Relaxed surfaces of NaHgInZn2Te5 (P212121)

Miller indices refer to the conventional cell with roughly a = 10.8 Å, b = 10.6 Å, c = 10.7 Å. A slab's termination, or an adsorbate's site, needn't be the most stable one. Unless it was free, the lattice is the bulk crystal's, which may come from another functional.

A (110) slab (12 Hg, 12 In, 12 Na, 60 Te and 24 Zn atoms), relaxed in r2SCAN+rVV10 with the first 34 atoms held:
120
Lattice="10.6581 0 0 0 15.1447 0 0 0 37.2861" pbc="T T F"
Zn 4.057 2.3 15.57
Te 5.982 4.116 15.665
Te 7.125 7.907 15.672
Zn 4.889 6.483 16.08
In 3.167 12.841 16.158
Na 1.379 5.932 16.644
Te 8.863 1.379 16.7
Hg 7.238 14.233 16.73
Te 4.676 10.575 16.795
Te 2.101 2.819 17.213
Te 0.489 9.304 17.261
In 7.492 3.514 17.94
Te 1.118 13.599 17.925
Hg 8.749 7.914 17.963
Zn 0.44 0.994 18.13
Te 4.211 6.729 18.616
Na 9.279 11.584 18.596
Na 3.95 0.438 18.69
Te 9.54 5.293 18.67
Zn 5.769 11.028 19.156
Hg 3.42 4.108 19.323
In 2.162 8.507 19.346
Te 6.447 13.567 19.361
Te 5.818 2.717 20.025
Te 7.43 9.202 20.074
Te 10.005 1.447 20.491
Na 6.709 6.09 20.642
Te 3.534 10.643 20.586
Hg 1.909 12.933 20.556
In 8.496 14.326 21.128
Zn 10.218 5.538 21.206
Te 1.795 4.114 21.614
Te 0.653 7.906 21.622
Zn 9.386 9.722 21.716
Te 7.326 0.22 7.718
Te 5.1 7.435 7.687
Te 8.759 4.363 7.831
Te 6.07 11.546 8.081
Zn 6.921 2.731 8.191
Zn 4.341 9.712 8.612
Te 9.132 8.87 8.84
Zn 5.608 13.948 8.953
In 3.812 5.525 9.11
Hg 7.679 6.507 9.107
Te 4.567 2.903 9.232
Te 0.737 1.434 9.433
Na 1.403 13.439 9.434
Te 2.148 10.348 9.744
Hg 8.832 0.485 10.092
Te 1.352 5.992 10.283
In 7.716 10.775 10.288
Zn 0.419 8.479 10.54
Na 9.585 3.734 10.793
Te 9.4 12.88 11.066
Te 4.215 14.273 11.095
Na 3.861 8.07 11.463
Zn 5.773 3.381 11.623
Te 6.388 5.949 11.652
In 2.057 0.95 11.775
Hg 3.58 11.636 11.845
Te 7.479 1.534 12.36
Te 5.944 10.184 12.418
Te 9.988 8.879 12.904
Te 3.537 2.981 13.047
Hg 1.86 5.23 12.986
Na 6.761 13.584 13.019
In 8.409 6.635 13.498
Zn 10.219 12.989 13.56
Te 1.804 11.573 14.026
Te 0.642 0.215 14.058
Zn 9.35 2.018 14.114
Te 10.11 4.57 14.315
Te 3.158 7.342 14.322
Zn 1.227 9.044 14.733
Zn 6.63 10.46 14.991
Te 4.846 14.913 15.322
Te 8.585 12.117 15.463
Te 3.256 15.049 21.823
Te 10.175 12.253 21.964
Zn 1.301 1.562 22.295
Zn 6.556 2.978 22.553
Te 8.487 4.68 22.964
Te 4.781 7.452 22.971
Zn 4.021 10.004 23.172
Te 5.971 11.807 23.228
Te 7.133 0.448 23.26
Zn 4.889 14.177 23.726
In 3.08 5.387 23.788
Te 8.866 9.041 24.239
Hg 7.189 6.792 24.3
Na 1.432 13.582 24.267
Te 4.659 3.143 24.382
Te 0.615 1.838 24.868
Te 2.15 10.488 24.926
Hg 8.909 0.386 25.441
In 7.386 11.072 25.511
Te 1.058 6.073 25.634
Zn 0.444 8.641 25.663
Na 9.19 3.951 25.823
Te 9.544 12.893 26.191
Te 4.071 14.286 26.22
Na 4.255 8.287 26.493
Zn 5.748 3.543 26.746
In 2.387 1.247 26.998
Te 6.681 6.029 27.003
Hg 3.503 11.537 27.194
Te 7.477 1.674 27.542
Te 6.066 10.587 27.853
Na 6.732 13.727 27.853
Te 9.897 9.119 28.054
Hg 2.35 5.514 28.179
In 9.141 6.497 28.176
Zn 0.279 13.218 28.333
Te 3.803 3.152 28.446
Zn 9.67 2.31 28.674
Zn 1.592 9.291 29.095
Te 0.741 0.475 29.205
Te 3.43 7.658 29.455
Te 10.429 4.586 29.599
Te 1.997 11.802 29.568

A (102) slab (12 Hg, 12 In, 12 Na, 60 Te and 24 Zn atoms), relaxed in r2SCAN+rVV10 with the first 56 atoms held:
120
Lattice="10.6233 0 0 0 24.0753 0 0 0 29.9759" pbc="T T F"
Hg 1.82 19.119 11.693
In 9.373 15.736 11.96
Te 4.789 12.914 12.188
Te 9.404 2.769 12.35
Te 4.518 8.603 12.341
Zn 3.153 10.862 12.445
Hg 8.804 5.505 12.471
Te 0.523 7.085 12.573
Te 5.835 24.068 12.625
Hg 3.492 1.573 12.726
Te 4.092 4.308 12.848
Zn 8.465 20.291 12.752
Te 9.83 22.549 12.856
Te 10.1 18.239 13.009
In 4.061 15.417 13.238
Hg 7.131 12.034 13.505
Te 3.295 20.628 13.622
Zn 2.158 5.633 14.046
Te 6.105 17.132 14.074
Te 1.219 11.007 14.226
Te 8.759 14.198 14.248
Na 6.681 2.995 14.3
Na 9.254 9.056 14.385
Zn 5.725 8.236 14.67
In 1.25 22.17 14.726
Zn 10.21 2.27 14.778
Te 7.328 6.119 14.842
Te 1.864 0.847 14.897
Te 2.016 15.355 15.134
Te 7.176 20.627 15.079
Zn 4.899 19.204 15.198
In 6.562 23.379 15.249
Zn 0.413 13.238 15.306
Na 3.943 12.418 15.591
Te 3.448 7.276 15.728
Na 1.369 18.479 15.676
Te 6.531 10.467 15.75
Te 0.793 4.342 15.902
Zn 7.47 15.841 15.93
Te 8.607 0.847 16.354
Hg 1.82 9.44 16.471
In 9.373 6.058 16.738
Te 4.789 3.235 16.967
Te 9.404 17.166 17.128
Te 4.518 23 17.12
Zn 3.153 1.183 17.224
Hg 8.804 19.902 17.249
Te 5.835 14.389 17.403
Te 0.523 21.482 17.351
Zn 8.465 10.613 17.531
Hg 3.492 15.969 17.505
Te 9.83 12.871 17.634
Te 4.092 18.705 17.626
Te 10.1 8.56 17.788
In 4.061 5.738 18.016
Hg 7.131 2.356 18.283
Te 0.898 16.646 7.386
Te 4.862 18.405 7.353
Hg 10.002 14.471 7.484
Te 9.059 11.999 7.664
Te 4.9 22.545 7.651
Zn 3.531 20.341 8.203
Te 3.008 5.799 8.803
In 4.299 0.758 8.993
Te 8.975 24.024 9.134
Na 9.487 18.375 9.155
Te 6.117 2.759 9.281
Te 1.231 20.645 9.396
Hg 7.21 22.025 9.404
Zn 1.716 15.748 9.578
Zn 5.823 17.828 9.647
Zn 10.495 11.841 9.781
Na 6.99 12.89 9.792
Te 7.617 15.899 9.807
Te 2.188 10.546 9.94
Te 7.313 6.116 10.06
Te 1.947 0.961 10.378
Zn 4.874 4.87 10.383
In 2.205 7.812 10.426
Zn 0.303 22.88 10.477
Na 1.377 4.112 10.924
Zn 7.62 1.296 11.008
In 6.941 8.608 10.995
Te 3.546 16.97 10.951
Te 6.525 19.993 11.04
Na 3.917 22.024 10.973
Te 0.816 13.938 11.201
Te 8.718 10.55 11.624
Te 3.406 10.924 18.352
Te 6.127 7.536 18.775
Te 1.213 1.481 18.936
Te 8.858 4.505 19.025
In 1.629 12.866 18.981
Zn 2.308 20.178 18.968
Na 9.229 23.525 19.003
Na 6.689 17.362 19.051
Zn 5.615 22.67 19.498
In 7.517 13.662 19.55
Zn 10.185 16.604 19.593
Te 7.259 20.514 19.598
Te 2.001 15.358 19.915
Te 7.5 10.928 20.035
Te 2.306 5.575 20.168
Na 1.678 8.584 20.184
Zn 5.183 9.633 20.195
Zn 0.512 3.647 20.329
Zn 7.027 5.726 20.398
Te 6.543 0.829 20.58
Hg 1.899 23.525 20.571
Te 0.806 18.715 20.694
Na 4.175 3.1 20.821
Te 3.663 21.526 20.842
In 9.61 20.716 20.983
Te 8.32 15.675 21.173
Zn 8.843 1.134 21.773
Te 3.747 9.475 22.312
Te 10.211 23.005 22.325
Hg 4.691 7.004 22.492
Te 10.173 3.069 22.622
Te 6.209 4.829 22.59

A (201) slab (12 Hg, 12 In, 12 Na, 60 Te and 24 Zn atoms), relaxed in r2SCAN+rVV10 with the first 48 atoms held:
120
Lattice="10.6233 0 0 0 23.8933 0 0 0 29.0707" pbc="T T F"
Na 3.943 11.154 11.602
Te 5.835 13.819 11.869
Te 0.793 19.265 11.881
Zn 4.899 1.963 12.031
Zn 10.21 16.932 12.225
Te 0.523 5.077 12.387
Te 6.105 23.524 12.375
Na 9.254 7.741 12.654
In 4.061 21.65 12.735
Na 1.369 1.669 12.848
Te 6.531 9.689 12.9
Te 9.83 12.742 12.965
Te 1.864 15.865 13.174
Hg 8.804 3.752 13.253
Zn 5.725 7.256 13.374
Te 4.789 19.018 13.397
Hg 1.82 9.3 14.093
Zn 8.465 10.874 14.237
Te 4.092 3.02 14.273
Te 8.607 16.739 14.34
Te 8.759 21.282 14.274
Te 2.016 22.738 14.289
Zn 2.158 4.799 14.437
In 6.562 14.842 14.382
Zn 7.47 23.605 14.634
Te 3.295 11.665 14.731
In 1.25 13.562 14.689
Te 9.404 1.491 14.798
Te 7.328 5.666 14.782
Te 3.448 7.122 14.796
Zn 3.153 17.53 14.834
Hg 7.131 19.104 14.978
Te 10.1 9.386 15.674
Zn 0.413 21.148 15.696
Hg 3.492 0.759 15.817
Te 7.176 12.539 15.897
Te 4.518 15.661 16.106
Na 6.681 2.841 16.222
Te 1.219 18.715 16.171
In 9.373 6.754 16.336
Na 3.943 20.663 16.417
Te 0.793 4.88 16.696
Te 5.835 23.327 16.684
Zn 4.899 11.471 16.846
Zn 10.21 2.548 17.04
Te 6.105 9.139 17.19
Te 0.523 14.585 17.202
Na 9.254 17.249 17.469
Te 0.62 19.691 7.402
Te 6.004 14.222 7.541
Te 6.832 0.145 7.809
Na 9.116 21.939 7.948
Te 10.232 3.141 8.117
Te 2.065 6.295 8.183
Na 1.313 16.109 8.157
Zn 10.16 5.722 8.446
In 4.313 12.37 8.447
Te 4.788 9.645 8.629
Hg 9.341 18.388 8.783
Te 8.974 11.762 9.065
Te 3.906 17.414 9.114
Zn 8.484 1.507 9.194
Te 8.395 7.352 9.223
Te 2 13.285 9.598
Zn 2.069 19.175 9.558
Zn 7.473 13.867 9.678
Zn 6.105 22.467 9.654
Te 3.514 2.084 9.81
In 1.617 4.103 9.917
Zn 3.009 8.117 9.891
Te 3.576 21.525 9.925
Te 9.287 15.908 9.978
In 6.663 5.544 10.144
Te 7.269 20.09 10.064
Hg 1.937 23.701 10.077
Hg 7.134 10.194 10.251
Zn 0.282 11.633 10.831
Te 9.971 23.802 10.881
Hg 3.607 15.413 10.974
Te 7.198 3.003 11.066
Na 6.433 17.163 11.089
Te 4.343 6.227 11.349
Te 1.148 9.209 11.366
In 9.378 21.091 11.547
In 4.066 7.312 17.524
Te 6.46 19.195 17.704
Te 9.654 22.177 17.721
Te 1.887 1.508 18.004
Na 1.122 11.241 17.982
Hg 8.919 12.991 18.097
Te 4.659 4.602 18.19
Zn 5.594 16.771 18.24
Hg 1.822 18.21 18.82
In 1.351 22.859 18.927
Hg 7.249 4.703 18.993
Te 1.957 8.314 19.006
Te 8.888 6.879 19.146
Te 3.976 12.496 19.093
In 6.928 0.408 19.153
Zn 8.321 20.287 19.179
Te 8.825 2.427 19.261
Zn 0.793 5.937 19.417
Zn 2.161 14.537 19.392
Zn 7.38 9.229 19.513
Te 7.311 15.119 19.473
Te 3.083 21.052 19.847
Zn 3.172 3.003 19.877
Te 9.218 10.99 19.957
Te 3.662 16.642 20.006
Hg 4.029 10.016 20.288
Te 10.1 18.759 20.442
In 9.625 16.034 20.624
Zn 4.848 22.682 20.624
Na 6.625 12.295 20.914
Te 7.377 22.109 20.887
Te 4.921 1.37 20.954
Na 3.805 6.465 21.123
Te 1.52 4.365 21.262
Te 0.693 14.182 21.53
Te 5.931 8.713 21.669

A (012) slab (12 Hg, 12 In, 12 Na, 60 Te and 24 Zn atoms), relaxed in r2SCAN+rVV10 with the first 46 atoms held:
120
Lattice="10.7938 0 0 0 23.77 0 0 0 28.8294" pbc="T T F"
Te 0.742 5.133 11.782
In 4.971 11.551 11.852
Te 5.977 23.381 11.893
In 10.368 2.629 12.215
Te 0.58 14.57 12.173
Te 6.139 9.048 12.284
Zn 4.16 7.338 12.649
Na 1.24 11.307 12.605
Na 9.553 17.207 12.689
Te 6.717 19.328 12.757
Te 10.052 22.351 12.996
Hg 8.974 13.441 13.084
Te 1.966 1.466 13.165
Te 4.817 4.864 13.267
In 5.823 16.749 13.336
Te 8.828 6.993 13.993
Te 2.206 8.496 13.989
Hg 1.82 18.867 14.114
Zn 6.634 0.595 14.245
Zn 8.692 20.41 14.176
Te 4.076 12.629 14.264
Zn 2.102 14.414 14.283
Te 8.588 2.361 14.372
Zn 7.499 9.263 14.546
Te 3.191 21.316 14.458
Te 9.473 11.047 14.565
Zn 1.237 23.081 14.585
Zn 3.295 3.267 14.653
Hg 7.217 4.809 14.715
Te 7.603 15.181 14.841
Te 3.431 16.683 14.836
In 0.426 6.927 15.494
Te 10.214 18.812 15.563
Hg 3.577 10.235 15.746
Te 7.363 22.21 15.664
Te 4.655 1.325 15.834
Te 1.321 4.349 16.072
Na 4.157 6.47 16.14
Na 6.637 12.37 16.225
Zn 9.556 16.338 16.18
Te 0.742 14.628 16.545
In 4.971 21.047 16.615
Te 5.977 9.107 16.656
Te 0.58 0.295 16.937
In 10.368 12.125 16.978
Te 6.139 18.544 17.048
Te 0.728 5.404 7.262
Te 5.902 23.517 7.473
Te 7.106 9.715 7.625
Na 9.479 7.596 8.028
Na 1.368 1.594 8.061
Te 10.492 12.548 8.127
Te 2.184 15.691 8.196
Zn 4.405 21.715 8.35
In 10.296 15.262 8.535
Te 4.784 19.143 8.471
Hg 9.673 4.007 8.578
Te 8.968 21.312 8.892
Te 3.868 3.028 9.039
Zn 8.717 10.959 9.236
Te 2.224 22.68 9.408
Zn 2.052 4.78 9.48
In 6.185 7.978 9.493
Te 8.36 16.854 9.475
Te 3.347 11.676 9.615
Zn 7.307 23.316 9.591
Te 9.332 1.588 9.806
Zn 1.61 13.599 9.838
Zn 3.186 17.584 9.832
Te 7.597 5.643 10.02
Te 3.54 7.13 9.997
Hg 1.908 9.317 10.035
Hg 7.047 19.719 9.974
Zn 6.741 15.068 10.172
In 0.286 21.152 10.707
Te 10.1 9.3 10.829
Hg 3.69 1.01 10.919
Te 7.384 12.661 10.873
Na 6.356 2.859 11.07
Te 4.47 15.593 11.178
Te 1.251 18.578 11.321
Zn 9.507 6.73 11.428
Na 3.998 20.776 11.479
Na 9.395 2.9 17.351
Zn 4.11 16.946 17.401
Te 6.648 5.099 17.508
Te 9.867 8.084 17.652
Na 0.959 20.817 17.759
Hg 9.087 22.667 17.91
Te 1.987 11.015 17.957
Te 4.703 14.377 18
In 5.683 2.525 18.123
Zn 1.344 8.609 18.657
Hg 7.305 14.359 18.794
Te 8.937 16.547 18.832
Te 2.2 18.034 18.81
Hg 1.65 3.958 18.855
Zn 8.583 6.092 18.997
Zn 7.007 10.078 18.992
Te 3.935 22.088 19.023
Zn 1.91 0.361 19.238
Te 8.743 12.001 19.215
In 0.788 15.698 19.337
Zn 7.449 18.896 19.349
Te 7.621 0.997 19.422
Te 2.963 6.823 19.354
Zn 3.32 12.717 19.594
Te 9.265 20.648 19.79
Te 3.571 2.365 19.937
In 4.899 8.415 20.295
Hg 4.277 19.669 20.251
Te 10.181 4.533 20.359
Zn 9.802 1.961 20.479
Te 7.581 7.986 20.633
Te 5.095 11.129 20.702
Na 4.082 16.081 20.802
Na 6.765 22.083 20.769
Te 1.709 13.961 21.204
Te 0.506 0.16 21.356
Te 6.125 18.273 21.567

A (012) slab (20 Hg, 20 In, 20 Na, 100 Te and 40 Zn atoms), relaxed in r2SCAN+rVV10 with the first 46 atoms held:
200
Lattice="10.7938 0 0 0 23.77 0 0 0 38.3561" pbc="T T F"
Te 0.742 14.628 16.545
In 4.971 21.047 16.615
Te 5.977 9.107 16.656
Te 0.58 0.295 16.937
In 10.368 12.125 16.978
Te 6.139 18.544 17.048
Zn 4.16 16.834 17.412
Na 1.24 20.802 17.368
Na 9.553 2.932 17.452
Te 6.717 5.053 17.521
Te 10.052 8.077 17.759
Hg 8.974 22.937 17.847
Te 1.966 10.962 17.928
Te 4.817 14.36 18.03
In 5.823 2.475 18.099
Te 8.828 16.489 18.756
Te 2.206 17.991 18.752
Hg 1.82 4.593 18.877
Zn 8.692 6.135 18.939
Zn 2.102 0.139 19.046
Zn 6.634 10.091 19.008
Te 4.076 22.125 19.027
Te 8.588 11.856 19.135
Te 3.191 7.041 19.221
Zn 1.237 8.807 19.348
Zn 7.499 18.758 19.31
Te 9.473 20.543 19.329
Zn 3.295 12.762 19.417
Hg 7.217 14.305 19.479
Te 7.603 0.906 19.604
Te 3.431 2.409 19.6
Te 10.214 4.538 20.326
In 0.426 16.423 20.257
Te 7.363 7.936 20.428
Hg 3.577 19.731 20.509
Te 4.655 10.821 20.597
Te 1.321 13.844 20.836
Zn 9.556 2.064 20.944
Na 4.157 15.965 20.904
Na 6.637 21.865 20.988
Te 0.742 0.354 21.308
In 4.971 6.772 21.378
Te 5.977 18.602 21.419
Te 0.58 9.791 21.7
In 10.368 21.621 21.741
Te 6.139 4.269 21.811
Te 0.695 5.387 7.259
Te 5.905 23.543 7.46
Te 7.134 9.682 7.702
Na 1.328 1.697 8.01
Na 9.498 7.612 8.077
Te 10.514 12.562 8.086
Te 2.207 15.72 8.153
Zn 4.415 21.744 8.36
Te 4.797 19.175 8.516
Hg 9.589 4.113 8.638
In 10.339 15.265 8.609
Te 8.972 21.311 8.889
Te 3.878 3.081 8.959
Zn 8.777 10.965 9.236
Te 8.295 16.858 9.293
Te 2.19 22.706 9.35
Zn 2.062 4.826 9.459
Te 3.467 11.655 9.548
Zn 7.35 23.344 9.553
In 6.249 8.093 9.723
Zn 1.703 13.541 9.724
Te 9.354 1.621 9.803
Zn 3.199 17.567 9.83
Te 3.572 7.156 9.93
Hg 7.066 19.733 10.022
Hg 1.957 9.372 10.067
Te 7.625 5.692 10.157
Zn 6.744 15.084 10.159
In 0.282 21.184 10.711
Hg 3.681 1.039 10.783
Te 7.408 12.678 10.842
Na 6.364 2.861 10.945
Te 10.154 9.33 10.874
Te 4.487 15.618 11.202
Te 1.225 18.586 11.289
Zn 9.608 6.762 11.487
Na 3.992 20.786 11.491
Te 0.844 5.15 11.811
Te 5.941 23.418 11.814
In 4.988 11.651 11.867
Te 0.677 14.488 12.055
In 10.413 2.638 12.213
Te 6.017 9.074 12.465
Na 9.443 17.222 12.507
Zn 4.02 7.178 12.573
Na 1.235 11.344 12.735
Te 6.709 19.343 12.789
Hg 9.029 13.487 13.006
Te 10.003 22.353 13.008
Te 1.998 1.421 13.095
Te 4.832 4.782 13.219
In 5.773 16.786 13.398
Te 8.836 6.928 14.039
Te 2.203 8.462 13.997
Hg 1.751 18.902 14.054
Zn 6.633 0.601 14.157
Zn 8.676 20.433 14.225
Te 4.052 12.647 14.28
Zn 2.089 14.487 14.274
Te 8.634 2.32 14.378
Te 3.149 21.314 14.498
Zn 3.274 3.204 14.605
Te 9.471 11.091 14.559
Zn 1.204 23.1 14.559
Hg 7.202 4.701 14.699
Zn 7.662 9.188 14.675
Te 7.633 15.18 14.781
Te 3.386 16.735 14.874
In 0.434 6.889 15.52
Te 10.199 18.811 15.573
Hg 3.568 10.222 15.742
Te 7.337 22.236 15.671
Te 4.679 1.322 15.821
Te 1.345 4.327 16.078
Na 4.172 6.399 16.111
Na 6.641 12.398 16.229
Zn 9.554 16.348 16.18
Na 1.244 6.499 22.127
Zn 4.157 2.55 22.176
Na 9.569 12.498 22.245
Te 6.742 14.571 22.278
Te 10.076 17.575 22.536
Hg 8.965 8.675 22.614
Te 1.94 20.432 22.686
Te 4.802 0.086 22.783
In 5.831 12.008 22.837
Te 8.783 2.162 23.482
Te 2.237 3.718 23.576
Zn 2.265 9.709 23.681
Hg 1.805 14.197 23.657
Te 4.074 7.807 23.797
Zn 8.671 15.694 23.751
Zn 6.601 19.567 23.797
Te 8.546 21.353 23.858
Te 3.237 16.578 23.978
Zn 7.486 4.411 24.083
Te 9.449 6.25 24.076
Zn 3.279 22.235 24.131
Zn 1.236 18.297 24.199
Te 3.439 11.97 24.317
Hg 7.148 23.766 24.302
Te 7.6 10.436 24.359
In 0.376 2.111 24.958
Te 10.229 14.116 25.137
Hg 3.632 5.41 25.35
Te 7.395 17.477 25.261
Te 4.606 20.315 25.348
Na 6.632 7.554 25.621
Te 1.312 23.325 25.567
Na 4.046 1.676 25.849
Zn 9.417 11.719 25.783
Te 0.62 9.824 25.891
In 5.016 16.26 26.143
Te 6.073 4.409 26.302
In 10.385 7.247 26.489
Te 6.241 13.747 26.545
Te 0.544 19.249 26.543
Zn 4.211 12.135 26.869
Na 9.389 21.881 26.865
Te 6.622 0.311 27.067
Te 9.884 3.279 27.154
Na 0.967 16.036 27.411
Te 2.011 6.22 27.514
Te 4.758 9.567 27.482
Hg 9.078 17.858 27.574
In 5.679 21.483 27.645
Zn 1.347 3.813 28.197
Te 2.228 13.206 28.199
Hg 7.354 9.525 28.289
Hg 1.669 22.935 28.334
Te 8.969 11.741 28.426
Zn 8.596 1.331 28.526
Zn 7.1 5.356 28.632
In 0.852 10.804 28.633
Te 3.957 17.276 28.553
Te 8.864 7.242 28.808
Zn 1.953 19.323 28.803
Zn 7.459 14.072 28.897
Te 7.587 19.961 29.006
Te 2.898 2.04 29.064
Zn 3.38 7.932 29.12
Te 9.274 15.817 29.397
Te 3.575 21.356 29.467
In 4.942 3.632 29.748
Hg 4.192 14.784 29.719
Te 10.194 23.493 29.84
Zn 9.812 20.924 29.996
Te 7.604 3.177 30.203
Te 5.117 6.336 30.271
Na 4.101 11.286 30.279
Na 6.725 17.2 30.346
Te 1.737 9.215 30.654
Te 0.508 19.125 30.896
Te 6.092 13.511 31.097

A (001) slab (4 Hg, 4 In, 4 Na, 20 Te and 8 Zn atoms), relaxed in r2SCAN+rVV10 with the first 20 atoms held:
40
Lattice="10.6233 0 0 0 10.7938 0 0 0 24.5989" pbc="T T F"
In 4.061 10.368 10.137
Te 6.531 4.817 10.199
Hg 1.82 3.577 10.391
Te 8.759 8.828 10.504
Na 3.943 6.637 10.92
Zn 0.413 7.499 11.027
Te 10.1 2.206 11.182
Te 6.105 0.742 11.646
Te 2.016 9.473 11.81
Zn 8.465 4.16 11.86
Zn 7.47 9.556 12.739
Te 3.295 4.076 12.789
Te 9.83 6.139 12.953
Te 5.835 7.603 13.417
Zn 4.899 2.102 13.572
Na 1.369 1.24 13.679
Te 7.176 3.431 14.095
Hg 3.492 8.974 14.208
Te 9.404 10.214 14.4
In 1.25 4.971 14.462
Te 0.835 10.185 7.263
Te 7.623 1.521 7.406
Te 4.664 8.671 7.994
Zn 2.047 8.211 8.235
Na 9.115 4.026 8.481
Te 3.453 1.97 8.719
In 9.518 0.325 8.982
Te 1.046 5.976 9.024
Zn 5.973 2.4 9.167
Hg 6.728 7.419 9.306
Hg 9.207 2.022 15.293
Zn 9.962 7.797 15.432
Te 4.266 0.579 15.574
In 6.417 5.722 15.617
Te 1.859 7.367 15.88
Na 6.82 9.423 16.118
Zn 3.265 2.814 16.364
Te 0.648 3.274 16.605
Te 8.312 6.918 17.193
Te 4.476 4.788 17.336

A (211) slab (12 Hg, 12 In, 12 Na, 60 Te and 24 Zn atoms), relaxed in r2SCAN+rVV10 with the first 45 atoms held:
120
Lattice="15.0483 0 0 -0.0492 18.519 0 0 0 27.9054" pbc="T T F"
Te 14.979 14.594 11.632
Zn 1.168 16.979 11.557
Na 9.355 3.961 11.725
Te 7.947 7.209 11.795
In 14.424 2.386 11.852
Hg 8.637 13.602 12.164
Te 2.004 3.124 12.423
Te 14.001 18.182 12.368
In 11.923 10.782 12.471
Te 10.851 15.296 12.636
Zn 5.665 16.985 12.616
Te 12.46 4.18 12.755
In 9.914 17.927 12.939
Zn 2.582 5.647 13.043
Te 5.176 10.278 13.022
Zn 4.359 12.751 13.121
Te 3.123 17.208 13.266
Zn 13.133 6.649 13.389
Te 9.294 11.086 13.354
Te 6.337 14.536 13.476
Te 0.627 7.192 13.809
Zn 6.939 2.37 13.926
Na 1.944 10.156 13.922
Te 7.402 18.297 14.111
Hg 14.981 13.664 14.282
Hg 2.661 1.19 14.425
Te 4.797 6.03 14.443
In 8.884 6.652 14.385
Te 13.887 11.063 14.46
Zn 4.987 8.595 15.038
Zn 13.811 17.923 14.989
Te 11.396 7.643 15.111
Te 2.673 13.429 15.065
Te 11.367 0.369 15.194
Hg 11.366 3.177 15.162
Te 8.626 3.994 15.191
Na 0.014 4.179 15.157
Na 11.284 13.337 15.229
Te 4.961 2.134 15.73
Zn 8.717 10.865 15.942
Te 13.622 15.474 15.937
Te 7.48 8.48 16.018
Na 1.806 16.366 16.11
Te 0.447 1.095 16.181
In 6.875 14.791 16.238
Te 1.139 13.156 7.145
In 3.453 15.043 7.617
Te 3.633 3.031 7.941
Te 6.526 5.7 7.951
Te 9.53 9.248 8.126
In 6.919 8.339 8.154
Te 4.855 10.206 8.272
Hg 2.104 0.898 8.397
Te 12.099 16.265 8.495
Te 10.427 4.562 8.706
Te 1.28 16.957 8.929
Te 14.869 5.973 9.012
Te 14.103 1.975 9.08
Zn 12.848 4.266 9.238
Zn 9.907 11.547 9.222
Zn 5.576 12.4 9.429
Te 8.01 13.274 9.417
In 2.231 4.707 9.545
Na 9.206 16.356 9.574
In 1.242 12.827 9.769
Zn 12.499 18.413 9.75
Hg 10.121 6.965 9.883
Te 12.269 12.16 10.041
Te 6.08 17.11 10.001
Hg 7.567 0.85 10.434
Zn 14.67 8.17 10.351
Zn 6.282 5.545 10.544
Zn 12.471 14.804 10.549
Hg 3.655 9.457 10.748
Te 3.806 13.724 10.731
Na 4.081 0.848 10.795
Te 10.362 1.141 10.826
Te 3.793 6.567 10.874
Te 0.994 10.241 10.981
Na 7.526 10.199 10.993
Te 12.297 8.187 11.361
Te 6.186 3.08 11.527
Hg 0.67 7.853 16.504
Te 6.462 12.069 16.598
Te 9.449 15.663 16.701
In 4.491 4.719 16.866
Te 3.184 9.218 16.932
Zn 13.233 10.666 17.045
Te 5.111 16.782 17.13
Zn 9.745 18.26 17.245
Te 12.681 4.063 17.432
In 2.329 11.876 17.416
Zn 11.772 6.801 17.584
Te 1.86 5.128 17.71
Te 10.692 11.362 17.713
Zn 5.782 0.966 17.922
Te 13.779 8.387 18.286
Zn 14.427 14.798 18.331
Na 9.105 4.107 18.365
Te 12.19 18.005 18.435
Te 14.816 12.212 18.538
Hg 10.945 14.017 18.489
Te 8.226 1.1 18.738
Hg 7.592 7.341 18.677
In 1.404 0.252 18.793
Hg 3.826 15.049 18.753
Zn 13.206 1.985 18.853
Zn 5.843 11.252 18.951
Te 6.065 4.985 19.09
Na 7.586 16.72 19.16
Zn 1.983 3.197 19.31
Na 4.168 7.432 19.402
Te 1.306 16.122 19.528
Te 10.179 6.736 19.584
Te 3.848 1.365 19.673
Te 3.756 12.568 19.811
Na 9.516 9.634 20.06
Te 12.464 15.69 20.057
Te 6.479 9.354 20.441
Te 0.04 1.971 20.595
